Relaxed point defects in Ba3SnS5 (P4/ncc)

Each is one defect in a periodic cell, named by the atoms that it adds and removes. Nearby atoms may have rearranged, and its site needn't be the most stable one. Unless it was free, the lattice is the bulk crystal's, which may come from another functional.

Sn in place of one S atom (Ba24S39Sn9, charge -2), loosely relaxed in r2SCAN:
72
Lattice="8.5008 8.5008 0 -8.5008 8.5008 0 0 0 14.5846" pbc="T T T"
Sn 2.042 6.327 0.006
Sn -2.221 10.54 0.024
Ba 2.008 10.703 0.071
Ba -2.144 6.353 0.195
S 4.893 11.953 1.284
S 3.122 7.915 1.383
S 1.008 13.545 1.434
S -0.569 1.27 1.527
S -5.145 7.852 1.511
S -0.778 9.379 1.495
S -3.618 11.675 1.539
S 0.979 4.913 1.567
S 6.404 6.464 2.969
Ba 5.074 9.427 3.22
S -2.073 6.372 3.402
Ba -0.77 12.108 3.513
Ba -4.941 5.007 3.63
Ba 0.706 16.29 3.579
Ba 3.606 5.01 3.661
Ba 0.798 7.796 3.668
S 2.062 10.707 3.671
Ba -3.489 9.226 3.766
Ba -0.606 3.589 3.883
S -6.26 10.611 4.07
S -0.618 0.963 5.725
S -3.369 3.489 5.746
S 0.739 13.697 5.724
S 1.052 5.353 5.841
Sn 4.233 7.774 5.801
S -3.082 12.136 5.79
S -4.758 7.353 5.892
S -0.872 9.191 5.863
Ba 2.088 10.722 6.908
Sn 5.876 9.99 6.987
Ba 1.915 2.346 7.271
Sn -2.115 10.591 7.313
Sn 2.146 14.83 7.282
Ba -1.946 6.09 7.375
Sn 2.378 6.717 7.425
Ba -1.954 14.587 7.81
S -1.036 3.107 8.616
S -3.727 9.642 8.746
S -7.612 7.687 8.771
S 3.098 13.271 8.793
S 0.733 7.612 8.947
S -0.676 11.702 8.861
S 3.266 5.008 8.951
S 4.864 9.435 9.151
S -2.268 6.398 10.512
Ba 0.556 4.873 10.677
Ba -5.031 7.772 10.838
Ba 7.705 9.246 10.853
Ba 4.959 12.011 10.908
S -2.094 14.805 10.939
Ba -0.758 9.214 11.003
Ba -3.592 11.985 10.975
Ba 3.384 7.714 11.101
Ba 0.761 13.411 11.053
S 2.069 2.103 11.187
S 2.077 10.583 11.522
S -4.944 5.334 13.019
S 0.526 7.278 13.047
S -0.939 3.639 13.055
S 5.35 9.148 13.141
S -3.383 9.169 13.074
S 0.725 16.145 13.11
S 3.556 5.142 13.205
S -1.006 11.958 13.154
Ba 2.105 2.185 14.39
Ba -2.073 14.833 14.426
Sn -2.073 2.213 14.537
Sn -6.312 6.482 14.559

Sn in place of one S atom (Ba24S39Sn9, charge -1, atomic moments summing to 0.5 μB), loosely relaxed in r2SCAN:
72
Lattice="8.5008 8.5008 0 -8.5008 8.5008 0 0 0 14.5846" pbc="T T T"
Sn 2.061 6.357 0.012
Sn -2.101 10.526 0.039
Sn 2.191 14.771 0.021
Ba -2.122 6.3 0.129
S -0.438 1.206 1.427
S 4.987 11.858 1.382
S 0.935 4.879 1.461
S -5.182 7.714 1.518
S 3.018 7.911 1.518
S -0.568 9.485 1.494
S -3.551 11.654 1.524
S 1.143 13.202 1.456
S -2.019 14.819 2.908
Ba 5.374 9.127 3.033
S -2.104 6.416 3.303
Ba 3.552 5.049 3.577
Ba -0.721 12.055 3.633
Ba -4.898 4.928 3.69
Ba -7.724 7.778 3.66
Ba 0.646 7.771 3.715
Ba -3.529 9.213 3.689
Ba -0.597 3.591 3.824
S -6.278 10.639 4.038
S 2.303 10.543 4.292
Sn 3.592 8.668 5.612
S 7.584 9.279 5.701
S -3.013 3.9 5.771
S 1.047 5.384 5.796
S -4.935 7.44 5.778
S -3.156 12.392 5.8
S -1.022 9.372 5.86
S 0.571 13.745 5.852
Sn 5.768 10.305 6.976
Ba 1.803 2.269 7.248
Sn 2.518 6.656 7.342
Sn -2.341 10.746 7.288
Sn 2.108 14.862 7.272
Ba -1.905 6.31 7.42
Ba 1.719 10.672 7.682
Ba -2.048 14.882 7.766
S -1.03 3.147 8.646
S -3.813 9.555 8.686
S -7.588 7.724 8.814
S 3.147 13.375 8.797
S 0.851 7.649 8.874
S -0.977 11.828 8.942
S 3.249 4.896 8.959
S 5.193 9.132 9.079
S -2.238 6.386 10.578
Ba 0.597 4.885 10.686
Ba 5.016 11.961 10.792
Ba -5.016 7.736 10.913
Ba -0.812 9.152 10.941
Ba -0.733 0.734 10.961
Ba 3.44 7.657 11.025
Ba -3.603 11.943 11.002
Ba 0.74 13.466 11.006
S -2.099 14.798 10.974
S 2.089 10.582 11.073
S -6.417 10.572 11.295
S -1.003 3.621 12.98
S -4.959 5.134 13.019
S 0.654 7.446 13.034
S -0.909 11.862 13.07
S 0.771 15.991 13.144
S 3.572 5.164 13.219
S -3.315 9.115 13.151
S 5.231 9.162 13.208
Ba 2.154 10.589 14.277
Ba -2.033 14.713 14.322
Ba -6.289 10.624 14.439
Sn -2.025 2.195 14.532

Sn in place of one S atom (Ba24S39Sn9, charge -3, atomic moments summing to 0.6 μB), loosely relaxed in r2SCAN:
72
Lattice="8.5008 8.5008 0 -8.5008 8.5008 0 0 0 14.5846" pbc="T T T"
Sn 2.049 6.355 0.015
Sn -2.196 10.549 0.015
Ba 2.036 10.686 0.084
Ba -2.14 6.36 0.188
S 4.916 11.927 1.317
S 3.144 7.913 1.413
S 1.046 13.504 1.425
S -0.539 1.253 1.498
S -5.117 7.838 1.481
S -0.757 9.386 1.491
S -3.6 11.666 1.539
S 0.985 4.931 1.561
S 6.432 6.434 2.941
Ba 5.155 9.393 3.293
S -2.079 6.384 3.378
Ba -7.738 7.768 3.542
Ba -0.757 12.107 3.516
Ba -4.92 4.998 3.651
Ba 3.616 5.033 3.653
Ba 0.805 7.8 3.695
Ba -3.473 9.227 3.747
S 2.07 10.713 3.67
Ba -0.616 3.583 3.839
S -6.199 10.65 3.979
S -0.582 0.945 5.537
S -3.341 3.454 5.722
S 0.726 13.692 5.732
Sn 4.056 7.827 5.796
S -3.084 12.17 5.792
S 0.95 5.29 5.854
S -4.796 7.393 5.88
S -0.887 9.207 5.865
Ba 2.152 10.697 6.919
Sn 5.964 9.943 7.056
Ba 1.86 2.314 7.195
Sn -2.124 10.619 7.307
Sn 2.117 14.85 7.272
Ba -1.965 6.016 7.39
Sn 2.333 6.64 7.404
Ba -2.05 14.681 7.785
S -0.96 3.154 8.701
S -3.739 9.654 8.733
S -7.633 7.704 8.771
S 3.116 13.312 8.779
S 3.269 4.963 8.942
S 0.734 7.593 8.948
S -0.698 11.744 8.854
S 4.795 9.444 9.292
S -2.269 6.406 10.53
Ba 0.589 4.875 10.718
Ba -5.032 7.782 10.839
Ba 7.669 9.26 10.855
Ba 4.946 12.004 10.914
S -2.105 14.791 10.931
Ba -0.763 9.218 10.981
Ba -3.598 11.975 10.991
Ba 0.76 13.42 11.041
Ba 3.334 7.708 11.104
S 2.073 2.091 11.259
S 2.037 10.603 11.55
S -4.924 5.341 13.013
S -0.965 3.656 13.066
S 0.518 7.31 13.071
S -3.354 9.163 13.071
S -1.012 11.984 13.14
S 0.726 16.13 13.099
S 3.545 5.14 13.221
S 5.325 9.151 13.155
Ba 2.131 2.185 14.437
Ba -2.074 14.838 14.409
Sn -2.069 2.199 14.541
Sn -6.311 6.466 14.55

Sn in place of one Ba atom (Ba23S40Sn9, charge +2), relaxed in r2SCAN:
72
Lattice="8.5008 8.5008 0 -8.5008 8.5008 0 0 0 14.5846" pbc="T T T"
Sn -2.115 10.594 0.049
Sn -2.106 2.137 0.062
Sn -6.31 6.345 0.053
Sn 1.969 6.271 0.096
S 0.905 4.497 1.203
S -0.581 1.069 1.501
S -0.438 9.791 1.521
S -3.608 11.757 1.48
S 1.038 13.366 1.495
S -3.411 3.46 1.568
S -5.063 7.656 1.584
S 2.481 7.762 1.95
S 6.29 6.441 3.039
S -1.537 6.784 3.006
Ba -5.018 5.035 3.642
Ba 3.432 5.066 3.642
Ba 4.916 9.151 3.574
Ba -0.901 12.174 3.583
Ba 0.688 16.312 3.645
Ba -0.652 3.578 3.718
Sn 0.415 8.074 3.65
Ba -3.674 9.403 3.698
S 2.062 2.211 4.25
S 1.705 10.027 4.286
S 0.743 6.013 5.336
S 5.031 11.909 5.722
S 0.856 13.553 5.699
S -4.874 7.472 5.797
S -1.304 8.921 5.768
S 7.432 9.088 5.787
S -3.248 12.108 5.803
S 4.005 7.6 6.094
Sn 2.23 6.53 7.192
Sn -2.094 10.609 7.238
Sn 6.359 10.609 7.227
Sn 2.155 14.806 7.236
Ba -6.302 10.501 7.407
Ba -2.152 6.423 7.619
Ba 2.228 10.583 7.575
Ba -2.033 14.807 7.575
S -0.634 3.497 8.432
S 3.176 4.902 8.673
S -7.594 7.656 8.744
S -0.677 11.806 8.727
S 0.937 7.753 8.779
S -3.451 9.455 8.838
S 3.387 13.52 8.796
S 5.137 9.523 8.952
S -2.112 6.367 10.836
S -2.118 14.872 10.803
Ba 0.731 4.972 10.869
Ba -4.983 7.748 10.94
Ba -0.75 9.249 10.936
Ba 7.789 9.208 10.936
Ba -3.549 12.044 10.934
Ba 4.978 12.021 10.941
Ba 0.749 13.479 10.934
Ba 3.527 7.768 11.002
S 2.133 10.61 11.039
S -6.377 10.613 11.064
S -1.017 3.362 12.925
S -0.958 11.948 13.034
S -5.018 5.119 13.079
S 0.744 7.563 13.094
S -3.314 9.18 13.142
S 0.832 16.085 13.129
S 3.59 5.32 13.193
S 5.007 9.133 13.436
Ba -2.085 6.276 14.297
Ba -6.315 10.535 14.295
Ba 2.071 10.646 14.259
Ba -2.009 14.796 14.465

Sn in place of one Ba atom (Ba23S40Sn9, charge +1, atomic moments summing to 0.7 μB), relaxed in r2SCAN:
72
Lattice="8.5008 8.5008 0 -8.5008 8.5008 0 0 0 14.5846" pbc="T T T"
Sn -6.341 6.346 0.039
Sn -2.149 10.609 0.034
Sn 6.384 10.613 0.04
Sn 2.036 6.298 0.055
S 0.927 4.576 1.216
S -0.587 1.06 1.487
S -0.549 9.663 1.513
S -3.616 11.776 1.485
S 5.019 11.866 1.541
S 1.034 13.349 1.483
S -5.156 7.708 1.572
S 2.68 7.809 1.795
S 6.313 6.42 3.09
S -1.789 6.632 3.135
Ba -4.975 5.019 3.64
Ba 3.398 5.102 3.643
Sn 0.395 8.095 3.648
Ba 4.915 9.16 3.605
Ba -0.853 12.125 3.602
Ba 0.692 16.306 3.646
Ba -0.663 3.578 3.687
Ba -3.631 9.361 3.681
S 2.079 2.19 4.203
S 1.855 10.259 4.159
S 0.691 5.831 5.482
S -3.384 3.47 5.747
S 0.816 13.642 5.706
S -4.853 7.484 5.815
S -1.182 9.032 5.774
S 7.438 9.09 5.8
S -3.266 12.118 5.8
S 3.931 7.569 6.081
Sn -2.119 2.118 7.248
Sn 2.2 6.462 7.231
Sn 2.158 14.835 7.249
Sn -2.109 10.644 7.253
Ba -6.299 10.534 7.36
Ba 2.2 10.567 7.411
Ba -2.097 6.405 7.539
Ba -2.031 14.824 7.544
S -0.611 3.428 8.529
S 3.193 4.89 8.734
S -0.665 11.813 8.733
S -7.565 7.702 8.762
S 0.956 7.77 8.791
S -3.465 9.466 8.826
S 3.345 13.479 8.781
S 5.095 9.544 8.93
S -2.112 14.87 10.749
S -2.111 6.369 10.751
Ba 0.732 4.973 10.907
Ba -4.974 7.744 10.933
Ba -0.744 9.243 10.936
Ba 7.772 9.224 10.936
Ba -3.534 12.033 10.933
Ba 4.964 12.032 10.943
Ba 0.753 13.47 10.941
Ba 3.524 7.764 10.963
S -6.375 10.606 11.12
S 2.13 10.609 11.128
S -1.039 3.403 12.947
S -0.97 11.965 13.049
S -4.976 5.165 13.095
S 3.601 5.297 13.134
S 0.728 7.54 13.079
S -3.32 9.172 13.134
S 0.781 16.055 13.111
S 5.076 9.113 13.331
Ba -6.333 10.538 14.326
Ba 2.095 10.59 14.343
Ba -2.066 6.306 14.459
Ba -2.047 14.795 14.515
